Relaxed structures from a DFT study of a vacancy of As next to interstitial H in GaAs (F-43m)

They can include metastable forms and reference structures, such as a clean host or a free molecule. Learned potentials proposed many of the starting structures, and made any amorphous part.

A periodic cell (As127Ga128H), relaxed in r2SCAN:
256
Lattice="-11.3358 11.3358 11.3358 11.3358 -11.3358 11.3358 11.3358 11.3358 -11.3358" pbc="T T T"
Ga 11.349 8.509 -8.51
Ga 8.51 11.333 -8.512
As 7.094 7.101 -7.089
As 12.767 7.096 -7.089
As 9.929 9.921 -7.089
As 7.089 12.74 -7.089
Ga 5.678 5.698 -5.657
Ga 11.355 5.688 -5.667
Ga 8.512 8.512 -5.668
Ga 5.67 11.333 -5.665
Ga 8.514 14.147 -5.668
Ga 5.704 16.951 -5.631
As 12.754 4.253 -4.251
As 7.095 4.284 -4.241
As 4.246 7.101 -4.241
As 9.928 7.097 -4.249
As 7.09 9.919 -4.245
As 4.246 12.74 -4.246
As 7.105 15.536 -4.23
Ga 11.336 2.833 -2.835
Ga 5.68 2.89 -2.799
Ga 2.826 5.689 -2.821
Ga 8.509 5.689 -2.826
Ga 14.175 5.66 -2.831
Ga 5.668 8.512 -2.823
Ga 11.348 8.503 -2.831
Ga 2.823 11.333 -2.825
Ga 8.509 11.336 -2.827
Ga 5.667 14.147 -2.822
As 7.082 1.428 -1.418
As 15.586 4.239 -1.413
As 4.246 4.285 -1.395
As 9.915 4.25 -1.421
As 1.4 7.096 -1.399
As 7.086 7.097 -1.407
As 12.751 7.077 -1.414
As 4.246 9.921 -1.406
As 9.928 9.915 -1.407
As 7.089 12.74 -1.402
As 4.249 15.588 -1.433
Ga 2.83 2.83 -0.014
Ga 8.5 2.833 0.001
Ga 14.17 2.801 -0.017
Ga 19.838 2.829 0.001
Ga 5.668 5.688 0.019
Ga 11.335 5.652 0
Ga 16.997 5.656 0.015
Ga 2.825 8.509 0.014
Ga 8.504 8.503 0.013
Ga 14.197 8.466 -0.004
Ga 5.667 11.33 0.014
Ga 2.83 14.173 -0.007
As 4.249 1.42 1.41
As 9.903 1.4 1.413
As 15.591 1.402 1.413
As 1.409 4.249 1.411
As 12.724 4.185 1.389
As 18.415 4.238 1.422
As 7.084 4.253 1.419
As 15.557 7.042 1.435
As 4.246 7.096 1.432
As 9.921 7.077 1.416
As 1.402 9.922 1.427
As 7.088 9.918 1.431
As 12.757 9.88 1.422
As 4.248 12.756 1.417
As 1.41 15.585 1.409
As -1.4 18.432 1.401
As 4.248 18.418 1.408
Ga 11.325 -2.826 2.83
Ga 17.017 -2.822 2.822
Ga 2.834 0.003 2.828
Ga 8.486 -0.01 2.83
Ga 14.164 -0.005 2.829
Ga -0.008 2.837 2.831
Ga 5.665 2.834 2.832
Ga 11.318 2.801 2.835
Ga 16.996 2.824 2.841
Ga 14.121 5.598 2.786
Ga 2.826 5.665 2.833
Ga 8.505 5.66 2.84
Ga -0.02 8.507 2.846
Ga 5.668 8.503 2.849
Ga 2.827 11.339 2.835
Ga 8.507 11.335 2.845
Ga -0.015 14.166 2.831
Ga 5.668 14.172 2.832
Ga -2.821 17.025 2.826
Ga 2.832 17.001 2.827
Ga 11.331 8.466 2.862
As 4.253 -1.412 4.248
As 1.416 1.42 4.249
As 15.584 4.245 4.249
As 12.771 7.042 4.222
As 1.407 7.082 4.249
As 1.409 12.756 4.249
As -1.395 15.621 4.247
As 4.25 15.587 4.25
As 7.08 -4.249 4.252
As 12.744 -4.235 4.254
As 9.908 -1.416 4.253
As 15.586 -1.418 4.25
As 7.081 1.416 4.251
As 12.748 1.402 4.256
As 9.922 4.239 4.251
As -1.434 4.252 4.25
As 4.249 4.251 4.251
As 7.088 7.079 4.257
As -1.444 9.923 4.253
As 4.248 9.924 4.254
As 9.93 9.917 4.253
As -4.204 12.829 4.274
As 7.089 12.757 4.253
Ga 11.33 -5.647 5.679
Ga 2.848 -2.833 5.669
Ga 8.492 -2.83 5.674
Ga 14.157 -2.822 5.682
Ga 0.013 -0.005 5.668
Ga 5.667 0.001 5.671
Ga 11.326 -0.005 5.678
Ga 2.831 2.836 5.669
Ga 8.501 2.828 5.673
Ga 14.176 2.824 5.661
Ga -0.017 5.671 5.665
Ga 5.669 5.661 5.673
Ga 11.35 5.656 5.662
Ga -2.876 8.508 5.664
Ga 2.827 8.499 5.662
Ga 8.511 8.497 5.667
Ga -0.016 11.337 5.66
Ga 5.67 11.337 5.668
Ga 11.388 11.278 5.687
Ga -2.8 14.226 5.681
Ga 2.831 14.169 5.665
Ga 5.673 16.997 5.67
As -4.308 9.962 7.028
As 7.094 -7.089 7.092
As 12.745 -7.062 7.094
As 4.256 -4.256 7.089
As 9.903 -4.241 7.1
As 1.43 -1.418 7.089
As 7.078 -1.415 7.095
As 12.724 -1.422 7.114
As -1.403 1.404 7.09
As 4.252 1.422 7.089
As 9.909 1.409 7.099
As 7.091 4.247 7.095
As 12.757 4.238 7.08
As 1.411 4.256 7.082
As -1.44 7.091 7.076
As 4.251 7.087 7.081
As 9.948 7.089 7.07
As 1.406 9.916 7.073
As 7.095 9.921 7.079
As -7.063 12.829 7.133
As -1.419 12.764 7.082
As 4.25 12.752 7.082
Ga 11.469 8.52 8.375
Ga 11.341 -8.504 8.504
Ga 8.494 -5.66 8.522
Ga 5.666 -2.839 8.512
Ga 2.844 0 8.507
Ga 8.492 -0.005 8.527
Ga 0.001 2.838 8.503
Ga 5.673 2.824 8.518
Ga 11.336 2.829 8.503
Ga -2.838 5.663 8.499
Ga 2.827 5.676 8.496
Ga 8.521 5.676 8.495
Ga 14.179 5.678 8.466
Ga -5.673 8.508 8.461
Ga -0.018 8.504 8.49
Ga 5.673 8.506 8.493
Ga -2.868 11.344 8.468
Ga 2.829 11.326 8.487
Ga 8.527 11.331 8.493
Ga 5.672 14.164 8.501
Ga 11.288 -2.825 8.551
As 9.996 9.906 9.844
As 9.917 -7.087 9.921
As 7.069 -4.246 9.949
As 4.252 -1.419 9.931
As 1.427 1.423 9.924
As 12.74 1.41 9.929
As 9.921 4.249 9.918
As -1.416 4.252 9.921
As 4.26 4.268 9.915
As -4.26 7.091 9.897
As 1.409 7.094 9.91
As 7.099 7.095 9.904
As 12.773 7.09 9.89
As -7.083 9.923 9.892
As -1.443 9.925 9.894
As 4.253 9.919 9.909
As 1.412 12.735 9.904
As 7.098 12.745 9.91
As 9.843 -1.43 9.997
As 7.071 1.399 9.954
Ga 11.315 -5.659 11.347
Ga -0.001 0.014 11.335
Ga 11.31 -0.001 11.349
Ga -2.834 2.838 11.337
Ga 8.503 2.832 11.341
Ga 2.828 2.869 11.327
Ga -5.671 5.671 11.32
Ga -0.007 5.682 11.33
Ga 5.679 5.689 11.331
Ga 11.346 5.677 11.316
Ga -8.491 8.507 11.317
Ga -2.847 8.504 11.319
Ga 2.83 8.51 11.326
Ga 8.55 8.511 11.289
Ga -5.677 11.337 11.321
Ga -0.017 11.33 11.319
Ga 5.677 11.331 11.327
Ga 5.686 -0.058 11.388
Ga 8.374 -2.815 11.47
As 9.928 -9.926 12.74
As 4.3 1.463 12.748
As -4.254 4.256 12.747
As 7.093 4.273 12.745
As -1.426 7.094 12.746
As 4.254 7.101 12.745
As -9.91 9.922 12.739
As -4.264 9.916 12.743
As 1.406 9.92 12.743
As 7.113 9.914 12.725
As 9.89 -4.245 12.774
As -1.412 1.423 12.764
As 9.885 1.399 12.77
As 1.418 4.276 12.755
As 6.861 -1.495 12.986
Ga 2.628 0.249 13.965
Ga 8.466 -5.658 14.18
Ga 8.432 -0.018 14.181
Ga -0.01 2.869 14.164
Ga 5.702 2.885 14.207
Ga -2.841 5.676 14.163
Ga 2.836 5.697 14.172
Ga -5.674 8.499 14.163
Ga 5.208 -2.901 14.576
As 7.034 -4.257 15.609
As 1.412 1.463 15.637
As -1.422 4.268 15.596
As 4.256 4.291 15.592
H 4.64 -0.53 15.976
Ga 3.24 -2.901 16.545
Ga 5.642 0.143 16.979
Ga -2.819 2.824 17.009
Ga 2.871 2.885 17.038
As 1.65 -1.495 18.198
As 4.273 -4.257 18.37
As -1.382 1.399 18.408
Ga 2.844 -0.018 19.769
As 1.434 1.399 21.222
Ga 0.013 -0.001 22.647
